Relaxed structures: amorphous Si36Sc28Al26Ti10 oxide

A learned potential made each cell by melting and quenching, and set its density. DFT then relaxed only the atoms.

A cell of the glass (Al8O52Sc8Si11Ti3), relaxed in r2SCAN:
82
Lattice="10.245 0 0 0 10.245 0 0 0 10.245" pbc="T T T"
Al 8.63 6.576 0.11
Sc 5.409 4.089 0.221
O 2.606 8.822 0.192
O 6.934 6.535 0.271
Si 5.953 7.835 0.258
O 9.52 5.002 0.442
Al 2.841 2.57 0.832
Ti 3.308 6.915 0.786
Si 8.717 3.587 1.016
O 1.591 3.794 0.967
O 7.172 3.82 1.116
O 9.537 7.703 1.139
O 4.284 5.465 1.216
O 2.04 1.122 1.514
O 4.412 2.648 1.615
O 5.083 7.84 1.654
O 8.327 0.733 2.009
Sc 0.168 1.24 2.268
Sc 2.6 9.454 2.268
O 9.564 3.193 2.352
O 2.721 7.436 2.38
O 0.54 9.419 2.58
Si 9.661 8.179 2.713
Ti 4.875 6.417 3.225
O 8.212 8.734 3.211
Si 7.662 0.037 3.369
Sc 4.767 2.004 3.441
O 6.037 0.191 3.52
O 6.425 5.558 3.564
O 10.171 6.96 3.57
O 3.351 0.235 4.122
Al 10.015 3.502 4.066
O 3.668 5.25 4.056
O 0.598 1.889 4.161
O 6.188 3.014 4.17
O 4.959 7.756 4.38
O 3.05 2.736 4.58
Si 6.94 4.37 4.611
O 8.557 4.183 4.653
O 1.084 4.646 4.694
O 8.298 0.581 4.754
Si 2.753 4.312 4.966
Al 2.041 1.229 5.096
Al 0.492 6.39 5.086
Sc 4.959 9.48 5.129
O 1.918 7.208 5.664
O 1.342 9.841 5.794
O 6.417 4.786 6.085
O 9.568 6.683 6.304
Si 2.178 8.565 6.416
Al 8.033 0.38 6.45
O 2.961 4.406 6.578
O 6.272 0.14 6.717
O 3.746 8.878 6.752
O 1.918 1.711 6.951
O 8.808 9.126 7.106
O 4.742 2.141 7.158
O 9.137 1.581 7.357
Si 8.713 7.469 7.377
O 7.233 6.801 7.539
Sc 0.434 0.281 7.63
Ti 3.183 2.928 7.641
Si 6.842 5.162 7.598
Si 5.537 0.97 7.994
O 8.186 4.366 8.041
O 1.722 8.715 8.044
Al 9.272 3.104 8.392
O 5.678 4.784 8.645
O 0.621 3.917 8.707
O 4.408 0.181 8.824
Al 3.579 8.927 8.759
O 9.376 7.257 8.891
O 6.738 1.447 8.956
O 3.423 3.022 9.444
O 4.638 7.64 9.464
O 10.023 10.098 9.536
Sc 0.661 8.332 9.872
Sc 8.033 0.457 10.139
O 9.077 2.464 10.116
Si 0.926 4.72 10.09
O 1.632 6.208 10.075
O 6.878 9.126 10.243

A cell of the glass (Al8O50Sc8Si10Ti3), relaxed in r2SCAN:
79
Lattice="10.1029 0 0 0 10.1029 0 0 0 10.1029" pbc="T T T"
Al 7.749 8.316 0.062
O 2.194 9.266 0.139
Sc 0.873 5.47 0.487
O 6.941 6.693 0.516
O 2.747 2.437 0.586
O 2.643 6.649 0.581
Sc 4.854 6.337 0.837
O 8.041 4.334 1.101
Si 1.264 2.162 1.19
Sc 4.616 2.666 1.243
Si 2.677 8.205 1.206
O 0.569 3.647 1.304
O 6.489 1.547 1.444
O 4.762 4.553 1.438
O 4.289 8.316 1.576
Sc 5.779 9.747 2.015
O 7.48 8.634 2.069
O 0.151 5.976 2.399
O 1.663 8.192 2.473
O 1.057 1.457 2.609
O 4.362 1.021 2.69
Sc 9.142 4.153 2.739
Si 0.659 7.229 3.327
Si 7.81 8.135 3.586
O 7.584 3.605 3.734
O 9.417 8.038 3.756
O 7.077 6.671 3.875
Si 4.168 1.514 4.196
Al 1.226 1.997 4.251
O 2.948 2.616 4.278
O 4.406 6.937 4.382
O 0.166 3.377 4.564
O 1.5 6.737 4.596
O 7.052 9.164 4.572
O 5.451 2.346 4.716
Si 5.832 6.408 4.902
Si 6.661 3.431 4.993
O 5.659 4.782 5.135
O 3.777 0.355 5.224
O 1.047 0.566 5.361
Al 2.986 7.048 5.399
Sc 3.703 3.877 5.878
Al 0.248 3.941 6.259
O 7.429 3.193 6.355
O 6.147 7.036 6.372
Al 9.914 9.942 6.454
O 8.419 0.648 6.647
O 1.929 3.391 6.607
O 3.211 5.74 6.607
O 9.268 8.316 6.553
O 2.9 8.351 6.57
Sc 7.102 9.161 6.631
Ti 2.55 10.058 6.551
O 9.723 5.54 6.711
O 5.738 0.399 7.317
O 4.691 3.025 7.268
Al 8.269 2.193 7.485
O 9.873 2.885 7.615
Ti 9.57 6.943 7.775
O 0.945 10.067 7.792
O 3.2 1.096 7.924
Si 4.786 1.549 7.886
Al 6.232 6.496 8.066
Ti 2.791 6.159 8.377
O 1.224 7.1 8.356
O 7.465 7.778 8.357
Sc 1.654 2.599 8.468
O 6.966 5.02 8.682
O 4.629 6.544 8.873
O 2.079 4.625 9.035
O 7.818 1.782 9.101
O 5.213 1.774 9.474
O 9.275 5.937 9.553
Al 0.672 9.768 9.55
O 9.398 8.786 9.866
Si 6.688 1.169 9.985
O 0.588 1.397 10.011
Si 7.789 5.359 10.032
O 6.52 9.645 10.099

A cell of the glass (Al7O52Sc9Si11Ti3), relaxed in r2SCAN:
82
Lattice="10.2578 0 0 0 10.2578 0 0 0 10.2578" pbc="T T T"
O 0.482 5.647 0.049
O 8.073 3.019 0.446
O 4.732 4.78 0.394
Si 1.517 1.641 0.452
Ti 9.68 3.997 0.509
O 5.884 1.192 0.563
O 0.198 8.321 0.736
O 2.774 6.984 0.848
O 4.667 8.72 0.895
O 8.369 0.202 1.134
O 0.756 2.919 1.123
Al 1.067 6.858 1.217
Al 7.877 6.581 1.418
O 2.53 0.879 1.498
Ti 6.988 1.965 1.78
Si 5.328 4.851 1.855
O 8.934 5.204 1.865
Al 9.557 9.37 1.888
O 6.242 6.237 1.996
O 5.997 3.456 2.275
O 8.412 7.95 2.492
Sc 4.703 7.752 2.618
O 4.205 5.358 2.969
O 0.888 6.557 2.989
O 0.498 9.897 3.109
Al 2.33 0.184 3.193
O 6.877 0.874 3.217
O 2.834 8.37 3.305
O 4.161 0.204 3.703
Sc 9.375 4.804 3.899
O 6.21 8.4 3.896
O 8.175 3.269 3.957
Si 1.9 7.258 4.059
Si 7.824 7.924 4.077
Ti 5.752 0.109 4.431
O 1.74 1.333 4.542
Si 3.904 5.013 4.57
O 8.021 6.379 4.63
O 3.271 3.536 4.731
O 0.642 3.868 4.836
O 2.772 6.146 4.854
O 8.602 9.029 4.898
Si 1.849 2.839 5.205
Sc 10.208 10.2 5.2
O 1.169 8.023 5.307
Si 7.922 2.499 5.38
O 5.217 5.295 5.439
O 6.43 1.761 5.614
O 9.108 1.457 5.67
O 5.594 9.787 6.259
Sc 6.891 5.568 6.412
O 7.922 3.76 6.476
Si 1.871 8.342 6.798
O 3.46 8.349 6.754
O 2.012 2.645 6.856
O 1.029 9.722 7.09
Al 5.858 1.01 7.221
O 6.608 7.479 7.475
Al 5.07 8.502 7.494
O 8.839 6.318 7.735
O 4.416 1.823 7.901
O 1.272 7.35 7.97
Si 3.104 2.779 8.058
O 6.224 4.792 8.249
O 7.23 1.498 8.257
O 3.348 4.357 8.286
Sc 0.356 5.591 8.332
Si 7.933 7.445 8.492
Sc 7.677 3.403 8.555
O 8.63 8.924 8.675
O 5.504 9.782 8.739
O 9.641 3.893 8.907
Al 4.691 5.275 9
O 4.402 7.092 8.962
Sc 0.533 9.236 9.094
O 2.616 2.087 9.526
O 2.774 9.209 9.512
Sc 7.376 0.07 9.671
Sc 4.17 0.49 9.993
O 0.459 0.695 9.982
O 7.649 6.96 10.012
Si 3.607 7.945 10.126

A cell of the glass (Al8O52Sc8Si11Ti3), relaxed in r2SCAN:
82
Lattice="10.245 0 0 0 10.245 0 0 0 10.245" pbc="T T T"
O 9.961 3.828 0.059
Si 0.835 5.001 0.442
Al 8.879 0.057 0.506
Sc 3.327 2.561 0.658
O 4.711 0.855 0.898
O 4.933 3.605 0.958
O 1.75 8.987 0.955
Si 6.495 3.444 1.159
O 1.791 4.002 1.262
O 7.283 4.836 1.384
O 8.701 8.852 1.376
O 9.423 1.357 1.516
O 0.205 6.093 1.507
Sc 4.052 8.926 1.489
Al 0.403 2.703 1.63
O 1.832 1.673 1.968
O 3.23 7.21 2.232
O 6.02 8.987 2.183
O 6.813 2.385 2.405
Sc 1.299 7.623 2.431
Sc 8.694 5.297 2.542
Si 7.612 8.908 2.566
O 9.508 3.449 2.795
O 3.728 10.007 3.032
Sc 5.517 0.729 3.054
Al 8.439 1.913 3.136
O 7.723 0.143 3.314
O 7.979 7.46 3.25
Sc 2.289 0.929 3.707
O 4.489 4.972 3.818
Al 3.605 6.464 3.791
O 1.269 8.963 4.007
O 4.037 2.209 4.076
O 7.746 5.171 4.336
O 1.847 6.322 4.304
O 0.73 1.571 4.801
Si 4.209 3.71 4.765
O 4.256 7.697 4.822
O 8.335 2.339 4.968
Ti 7.936 6.856 5.055
O 5.335 10.235 5.119
O 9.734 7.163 5.241
Ti 0.984 8.034 5.516
O 6.783 8.154 5.541
Al 1.545 5.102 5.629
Si 5.258 8.671 5.58
O 2.907 4.044 5.657
O 5.496 3.357 5.793
O 0.086 4.167 5.833
Sc 7.472 3.922 5.89
Ti 10.039 2.372 6.016
Sc 4.862 1.44 6.433
O 7.629 5.893 6.742
O 0.349 9.284 6.728
O 1.7 6.471 6.841
O 3.044 1.154 6.863
O 4.798 8.714 7.151
O 8.515 0.564 7.472
O 0.684 2.023 7.652
O 8.193 3.16 7.736
Si 9.379 9.507 7.773
O 8.593 8.111 7.924
Si 2.195 1.72 8.123
Si 7.795 6.716 8.146
O 5.762 1.236 8.222
Si 2.176 6.71 8.378
Al 7.49 1.642 8.508
Si 4.927 7.831 8.496
O 3.78 6.689 8.567
O 6.32 7.078 8.675
O 1.734 8.216 8.709
O 2.929 2.858 8.984
O 8.547 5.749 9.151
O 2.191 0.511 9.291
Al 8.501 4.042 9.3
O 1.467 5.694 9.39
O 10.032 9.771 9.381
O 4.813 8.937 9.691
Si 1.417 9.428 9.697
Al 5.617 0.302 9.758
O 7.402 0.363 9.876
O 7.274 2.938 9.991

A cell of the glass (Al8O50Sc8Si10Ti3), relaxed in r2SCAN:
79
Lattice="10.1029 0 0 0 10.1029 0 0 0 10.1029" pbc="T T T"
O 0.713 1.13 0.061
Al 7.179 9.159 0.144
O 6.015 3.087 0.319
O 0.76 3.926 0.274
Si 9.618 7.403 0.313
O 6.711 0.742 0.379
Ti 2.501 8.809 0.443
O 8.847 8.784 0.433
O 3.587 2.33 0.63
O 1.128 7.389 0.727
Si 7.31 2.235 0.827
Sc 4.472 4.127 1.243
Sc 1.766 2.302 1.281
O 9.081 6.208 1.282
O 6.32 8.265 1.344
O 3.695 7.922 1.455
O 2.235 10.038 1.706
Sc 0.968 5.425 1.785
Si 5.129 7.641 2.155
O 2.442 4.132 2.283
O 5.138 6.018 2.275
O 7.591 2.496 2.365
O 9.891 4.331 2.933
Si 1.955 0.079 3.334
O 2.062 1.716 3.324
Sc 8.538 5.97 3.363
O 4.566 3.824 3.495
O 0.45 9.61 3.515
O 0.329 6.873 3.624
O 8.269 8.131 3.724
O 5.293 8.197 3.765
Al 2.927 3.204 3.916
Al 5.005 5.444 3.966
Al 7.703 2.059 4.062
O 6.75 0.634 4.235
Si 9.871 8.299 4.195
Al 6.854 9.041 4.307
O 2.978 9.407 4.255
Si 10.001 3.704 4.446
O 9.416 2.222 4.502
O 6.653 5.733 4.488
O 3.651 6.304 4.86
O 1.474 3.821 4.994
O 8.968 4.769 5.119
Al 3.819 8.129 5.088
O 6.98 3.131 5.321
O 3.594 2.456 5.448
O 9.881 8.441 5.785
Al 7.282 4.866 5.914
O 7.032 8.899 6.087
Sc 5.411 2.406 6.237
Al 2.29 6.083 6.22
O 2.495 7.821 6.443
O 4.603 8.883 6.618
Sc 2.274 2.882 6.86
O 0.72 5.727 6.907
O 8.086 6.243 6.908
O 5.773 4.492 7.064
O 2.119 0.759 7.194
O 3.137 4.867 7.174
Sc 8.645 8.403 7.26
Si 6.015 9.396 7.263
O 5.802 0.872 7.55
Ti 2.829 9.266 7.623
Si 9.443 5.796 7.689
O 9.071 0.08 8
O 4.148 2.818 8.048
O 0.526 2.602 8.064
Si 4.466 4.471 8.069
Ti 0.54 0.648 8.487
O 9.009 4.495 8.501
O 6.7 8.716 8.571
O 9.523 7.047 8.79
O 1.461 8.954 8.79
Si 9.796 3.341 9.299
O 3.793 9.644 9.29
Sc 4.889 1.473 9.517
O 4.382 5.078 9.537
O 8.593 2.517 9.991

A cell of the glass (Al7O52Sc9Si11Ti3), relaxed in r2SCAN:
82
Lattice="10.2578 0 0 0 10.2578 0 0 0 10.2578" pbc="T T T"
O 0.632 0.173 0.169
O 3.696 1.141 0.239
O 9.347 3.691 0.539
Sc 0.999 4.35 0.58
O 6.893 9.392 0.62
Si 3.972 6.708 0.779
O 0.304 6.233 0.939
O 6.351 2.49 0.964
Al 8.128 2.494 1.008
O 1.684 2.399 1.534
O 5.194 7.333 1.627
Si 3.088 1.47 1.726
O 2.942 5.95 1.765
Sc 0.42 0.782 2.114
O 8.383 7.455 2.126
Ti 6.731 8.265 2.137
Si 9.947 6.991 2.24
O 0.646 8.353 2.172
O 8.856 1.631 2.318
Al 5.542 3.081 2.421
O 2.455 0.135 2.456
O 4.177 2.098 2.69
O 4.965 4.661 3.04
O 6.508 9.457 3.369
O 6.919 3.281 3.501
Ti 3.467 5.688 3.649
O 10.171 6.172 3.622
Sc 1.81 8.955 3.767
O 0.226 0.129 4.022
O 2.011 4.749 4.147
Sc 8.471 2.273 4.206
O 3.267 7.492 4.206
O 7.208 6.04 4.428
O 9.835 3.652 4.529
Al 6.088 4.676 4.524
Si 0.456 4.979 4.614
Al 6.684 9.777 5.139
O 8.128 0.618 5.329
O 4.612 5.677 5.251
O 8.273 8.417 5.317
Al 9.587 9.67 5.402
Si 7.255 7.183 5.531
O 5.868 8.107 5.529
O 0.866 8.451 5.484
O 5.317 0.397 5.849
Al 4.244 7.352 5.828
O 6.415 3.592 5.932
O 0.482 5.49 6.169
O 3.004 8.354 6.743
O 7.357 6.501 7.009
Si 1.309 8.743 7.075
O 10.249 9.861 7.1
Si 4.697 0.807 7.247
O 3.262 1.495 7.383
Si 6.087 3.44 7.464
Si 0.978 5.823 7.658
O 4.761 4.311 7.841
O 4.86 7.186 7.781
O 2.587 5.621 7.858
O 5.808 1.904 7.966
O 0.768 7.409 7.979
Ti 6.228 6.141 8.349
O 7.184 4.19 8.406
Al 3.681 8.529 8.449
O 0.267 2.066 8.509
O 2.003 9.458 8.539
O 7.474 9.747 8.491
O 4.797 9.925 8.451
Sc 9.144 3.451 8.808
Si 3.536 4.727 8.817
O 0.249 4.932 8.784
Sc 9.474 0.334 8.861
Sc 2.171 1.43 9.059
O 2.617 3.67 9.586
O 7.02 7.141 9.613
Si 7.694 8.618 9.613
O 8.114 1.69 9.661
Sc 6.133 0.855 9.804
O 9.287 8.582 9.795
O 4.479 5.587 9.906
O 3.201 7.82 10.09
Sc 1.002 8.417 10.231
